Relaxed structures from a DFT study of Ga on Zn's site next to interstitial O in InGaZnO4 (P2/m); Ga and Zn ordered in rows

They can include metastable forms, forms that only their symmetry keeps from distorting, and reference structures, such as a clean host or a free molecule. Many lattices were held, and may come from another functional. Learned potentials proposed many of the starting structures, and made any amorphous part.

A supercell with the defect (13 Ga, 12 In, 49 O and 11 Zn atoms, charge -1), relaxed in r2SCAN:
85
Lattice="1.6403 4.7527 -8.5799 1.5974 -6.6892 -8.6074 -9.9304 5.6838 -0.0275" pbc="T T T"
Ga -1.866 1.005 -17.146
O -0.266 0.09 -16.927
O -1.828 0.945 -15.013
O -6.536 3.834 -14.877
Ga -4.935 2.871 -14.776
Zn -0.09 0.001 -14.68
O -3.368 -0.046 -12.789
O -4.976 2.815 -12.8
O 1.686 -2.924 -12.742
O -0.025 0.089 -12.671
O -6.65 5.694 -12.741
O -1.655 2.849 -12.618
In -0.076 -1.954 -11.956
In -5.014 0.919 -11.708
In -6.648 3.742 -11.732
In -3.361 3.774 -11.689
In -1.703 0.917 -11.626
In 1.604 0.925 -11.576
O -0.083 -3.833 -10.679
O -1.665 -1.034 -10.689
O 1.579 -1.077 -10.64
O -5.008 -0.944 -10.558
O -6.638 1.856 -10.567
O -3.37 1.878 -10.63
O -5.024 4.686 -10.606
O -6.687 7.582 -10.609
O -0.085 1.855 -10.469
O -1.703 4.748 -10.54
Ga 1.601 -1.223 -8.756
Zn -0.055 -3.967 -8.667
Zn -1.603 -1.019 -8.704
Zn -3.234 1.958 -8.654
Ga -1.796 4.949 -8.689
Ga -4.909 -0.859 -8.629
Ga -6.609 1.818 -8.623
Ga 1.631 4.718 -8.596
Zn -5.042 4.775 -8.622
Zn -6.818 7.661 -8.606
Ga 0.113 1.674 -8.535
O -3.368 -1.88 -8.414
O -8.194 0.875 -8.386
O -4.948 0.988 -8.377
O 1.409 2.916 -8.421
O -6.693 3.672 -8.396
O -6.494 -1.653 -8.259
O -1.603 0.919 -8.283
O -8.34 6.191 -8.322
O -5.045 6.725 -8.266
O 0.022 -2.031 -8.24
O -3.245 3.91 -8.198
O -0.169 4.793 -7.997
O -6.678 1.829 -6.449
O -0.082 1.88 -6.428
O -4.977 4.782 -6.362
O 0.041 -3.842 -6.321
O -4.948 -0.954 -6.343
O -1.588 -0.958 -6.325
O -3.251 1.93 -6.34
O -6.606 7.668 -6.316
Zn -0.012 3.87 -6.175
O -8.343 4.62 -6.18
Ga -0.001 -1.96 -6.083
Ga -8.272 0.923 -6.091
Ga -1.648 0.931 -6.11
Ga -3.358 3.811 -6.093
Zn -8.3 6.583 -6.111
Ga -5.01 6.677 -6.124
Zn -3.293 -1.901 -6.009
Zn -4.963 0.964 -6.027
Zn -6.645 3.751 -6.016
O -1.808 4.756 -5.898
O -1.678 0.908 -4.163
O -0.067 -1.94 -4.113
O -3.477 3.72 -4.149
O -8.273 6.641 -4.086
O -4.986 0.96 -4.046
O -6.596 3.777 -4.03
In 0 1.915 -3.058
In -8.293 4.726 -3.106
In -1.659 -0.984 -3.007
In -6.651 1.881 -2.992
In -3.336 1.898 -3.047
In -4.983 4.748 -2.999
O -0.025 0.024 -1.969
O -5.014 2.84 -1.886

A supercell with the defect (13 Ga, 12 In, 49 O and 11 Zn atoms, charge -1), relaxed in HSE06:
85
Lattice="1.6403 4.7527 -8.5799 1.5974 -6.6892 -8.6074 -9.9304 5.6838 -0.0275" pbc="T T T"
Ga -1.865 1.004 -17.157
O -0.273 0.088 -16.94
O -1.824 0.942 -15.007
O -6.532 3.843 -14.865
Ga -4.94 2.875 -14.769
Zn -0.086 -0.001 -14.671
O -3.368 -0.043 -12.784
O -4.983 2.815 -12.788
O 1.677 -2.919 -12.726
O -0.025 0.078 -12.655
O -6.65 5.693 -12.731
O -1.656 2.849 -12.604
In -0.076 -1.955 -11.938
In -5.013 0.92 -11.709
In -6.65 3.741 -11.729
In -3.364 3.774 -11.688
In -1.701 0.918 -11.624
In 1.605 0.925 -11.581
O -0.083 -3.84 -10.689
O -1.674 -1.032 -10.697
O 1.585 -1.073 -10.64
O -5.006 -0.946 -10.572
O -6.637 1.853 -10.576
O -3.368 1.876 -10.64
O -5.025 4.689 -10.616
O -6.688 7.584 -10.621
O -0.075 1.855 -10.48
O -1.702 4.751 -10.542
Ga 1.602 -1.221 -8.76
Zn -0.052 -3.967 -8.672
Zn -1.61 -1.018 -8.707
Ga -4.921 -0.865 -8.652
Zn -3.235 1.954 -8.658
Ga -1.794 4.951 -8.693
Ga -6.613 1.812 -8.634
Ga 1.623 4.713 -8.604
Zn -5.04 4.775 -8.626
Zn -6.818 7.667 -8.612
Ga 0.124 1.668 -8.547
O -3.386 -1.883 -8.418
O -8.188 0.868 -8.4
O -4.958 0.976 -8.387
O 1.401 2.917 -8.41
O -6.701 3.661 -8.408
O -6.498 -1.647 -8.262
O -1.589 0.926 -8.293
O -8.341 6.188 -8.329
O -5.036 6.73 -8.27
O 0.028 -2.027 -8.249
O -3.239 3.912 -8.206
O -0.171 4.795 -8.008
O -6.686 1.827 -6.441
O -0.085 1.875 -6.419
O -4.969 4.787 -6.353
O 0.052 -3.832 -6.311
O -4.961 -0.96 -6.322
O -1.585 -0.952 -6.318
O -3.247 1.931 -6.336
O -6.592 7.673 -6.309
Zn -0.013 3.871 -6.175
O -8.347 4.624 -6.18
Ga 0.003 -1.952 -6.078
Ga -8.269 0.925 -6.075
Ga -1.645 0.935 -6.101
Ga -3.354 3.812 -6.089
Zn -8.3 6.59 -6.104
Ga -5.001 6.681 -6.12
Zn -3.3 -1.901 -6.002
Zn -4.966 0.959 -6.02
Zn -6.648 3.752 -6.011
O -1.812 4.753 -5.91
O -1.679 0.908 -4.157
O -0.067 -1.938 -4.109
O -3.466 3.722 -4.143
O -8.274 6.64 -4.073
O -4.985 0.961 -4.033
O -6.601 3.778 -4.021
In 0 1.914 -3.058
In -8.296 4.725 -3.107
In -1.661 -0.983 -3.011
In -6.65 1.882 -2.989
In -3.336 1.898 -3.047
In -4.983 4.749 -3.012
O -0.028 0.019 -1.976
O -5.015 2.847 -1.896

A supercell with the defect (13 Ga, 12 In, 49 O and 11 Zn atoms, charge -1), relaxed in PBEsol:
85
Lattice="1.6403 4.7527 -8.5799 1.5974 -6.6892 -8.6074 -9.9304 5.6838 -0.0275" pbc="T T T"
Ga -1.863 1.004 -17.147
O -0.258 0.089 -16.926
O -1.822 0.946 -15.015
O -6.539 3.832 -14.884
Ga -4.936 2.872 -14.775
Zn -0.089 -0.002 -14.681
O -3.366 -0.047 -12.787
O -4.979 2.817 -12.798
O 1.687 -2.922 -12.744
O -0.023 0.092 -12.674
O -6.65 5.692 -12.74
O -1.656 2.85 -12.62
In -0.077 -1.952 -11.958
In -5.015 0.918 -11.709
In -6.65 3.744 -11.724
In -3.362 3.774 -11.688
In -1.704 0.918 -11.627
In 1.605 0.925 -11.574
O -0.083 -3.83 -10.68
O -1.665 -1.033 -10.688
O 1.576 -1.076 -10.636
O -5.012 -0.944 -10.558
O -6.641 1.852 -10.568
O -3.371 1.878 -10.627
O -5.023 4.688 -10.602
O -6.683 7.581 -10.608
O -0.086 1.855 -10.474
O -1.701 4.745 -10.539
Zn -0.055 -3.957 -8.674
Ga 1.602 -1.219 -8.746
Zn -1.603 -1.013 -8.708
Zn -3.235 1.96 -8.654
Ga -1.793 4.946 -8.688
Ga -4.909 -0.86 -8.626
Ga -6.611 1.817 -8.624
Ga 1.624 4.718 -8.592
Zn -5.038 4.776 -8.621
Zn -6.81 7.662 -8.608
Ga 0.115 1.675 -8.538
O -3.365 -1.879 -8.415
O -8.204 0.877 -8.382
O -4.947 0.989 -8.375
O 1.416 2.914 -8.433
O -6.689 3.671 -8.399
O -6.493 -1.658 -8.259
O -1.603 0.921 -8.281
O -8.334 6.197 -8.32
O -5.045 6.726 -8.263
O 0.017 -2.028 -8.243
O -3.245 3.91 -8.196
O -0.175 4.776 -7.979
O -6.678 1.829 -6.45
O -0.077 1.881 -6.428
O -4.981 4.781 -6.368
O 0.039 -3.841 -6.324
O -4.946 -0.954 -6.346
O -1.59 -0.959 -6.328
O -3.255 1.929 -6.346
O -6.608 7.667 -6.314
Zn -0.018 3.866 -6.167
O -8.34 4.62 -6.2
Ga 0.001 -1.958 -6.083
Ga -8.274 0.922 -6.092
Ga -1.647 0.932 -6.111
Ga -3.359 3.812 -6.09
Zn -8.3 6.582 -6.113
Ga -5.009 6.678 -6.123
Zn -3.292 -1.901 -6.008
Zn -4.963 0.963 -6.026
Zn -6.646 3.749 -6.014
O -1.81 4.757 -5.881
O -1.679 0.909 -4.164
O -0.061 -1.938 -4.113
O -3.481 3.717 -4.146
O -8.274 6.638 -4.091
O -4.986 0.958 -4.049
O -6.598 3.779 -4.032
In -0.001 1.915 -3.06
In -8.292 4.727 -3.1
In -1.658 -0.984 -3.01
In -6.65 1.88 -2.995
In -3.335 1.896 -3.045
In -4.985 4.748 -2.995
O -0.028 0.028 -1.968
O -5.013 2.838 -1.887

A supercell with the defect (13 Ga, 12 In, 49 O and 11 Zn atoms, charge -1), relaxed in RPBE:
85
Lattice="1.6403 4.7527 -8.5799 1.5974 -6.6892 -8.6074 -9.9304 5.6838 -0.0275" pbc="T T T"
Ga -1.89 1.012 -17.149
O -0.291 0.1 -16.936
O -1.833 0.942 -15.003
O -6.526 3.838 -14.858
Ga -4.932 2.868 -14.773
Zn -0.091 -0.009 -14.698
O 1.696 -2.932 -12.761
O -3.366 -0.056 -12.787
O -4.967 2.815 -12.802
O -0.019 0.098 -12.684
O -6.651 5.703 -12.736
O -1.657 2.848 -12.628
In -0.071 -1.958 -11.971
In -5.015 0.915 -11.717
In -6.648 3.745 -11.738
In -3.359 3.771 -11.681
In -1.703 0.914 -11.635
In 1.603 0.919 -11.56
O -0.078 -3.827 -10.669
O -1.654 -1.038 -10.694
O 1.569 -1.09 -10.64
O -5.015 -0.942 -10.554
O -6.635 1.856 -10.577
O -3.37 1.87 -10.629
O -5.024 4.684 -10.602
O -6.691 7.587 -10.592
O -0.088 1.871 -10.469
O -1.696 4.728 -10.529
Zn -0.055 -3.999 -8.658
Ga 1.598 -1.231 -8.741
Zn -1.591 -1.029 -8.716
Zn -3.224 1.963 -8.661
Ga -1.792 4.947 -8.679
Ga -4.907 -0.853 -8.617
Ga -6.59 1.83 -8.636
Ga 1.638 4.734 -8.6
Zn -5.033 4.783 -8.623
Zn -6.835 7.673 -8.597
Ga 0.096 1.67 -8.54
O -3.361 -1.875 -8.417
O -8.168 0.887 -8.386
O -4.935 0.997 -8.376
O -6.679 3.68 -8.399
O -8.333 6.205 -8.364
O -6.494 -1.677 -8.284
O -1.61 0.908 -8.291
O 1.361 2.941 -8.331
O -5.066 6.731 -8.268
O 0.016 -2.051 -8.245
O -3.241 3.905 -8.198
O -0.155 4.908 -7.976
O -4.947 -0.952 -6.364
O -6.669 1.837 -6.438
O -0.097 1.869 -6.404
O -4.975 4.78 -6.367
O 0.04 -3.85 -6.324
O -1.588 -0.964 -6.325
O -3.254 1.923 -6.343
O -6.617 7.662 -6.299
Zn 0.006 3.859 -6.2
O -8.342 4.625 -6.239
Ga 0.004 -1.966 -6.086
Ga -8.264 0.929 -6.093
Ga -1.658 0.92 -6.096
Ga -3.357 3.804 -6.087
Zn -8.312 6.586 -6.116
Ga -5.016 6.673 -6.121
Zn -3.29 -1.904 -6.018
Zn -4.962 0.968 -6.019
Zn -6.643 3.757 -6.018
O -1.798 4.741 -5.89
O -1.687 0.905 -4.151
O -0.052 -1.942 -4.118
O -3.485 3.71 -4.146
O -8.278 6.632 -4.095
O -4.982 0.956 -4.043
O -6.602 3.781 -4.036
In -0.001 1.916 -3.06
In -8.29 4.726 -3.09
In -1.656 -0.986 -3.018
In -6.655 1.88 -2.994
In -3.335 1.895 -3.023
In -4.985 4.749 -2.99
O -0.027 0.019 -1.963
O -5.024 2.839 -1.888
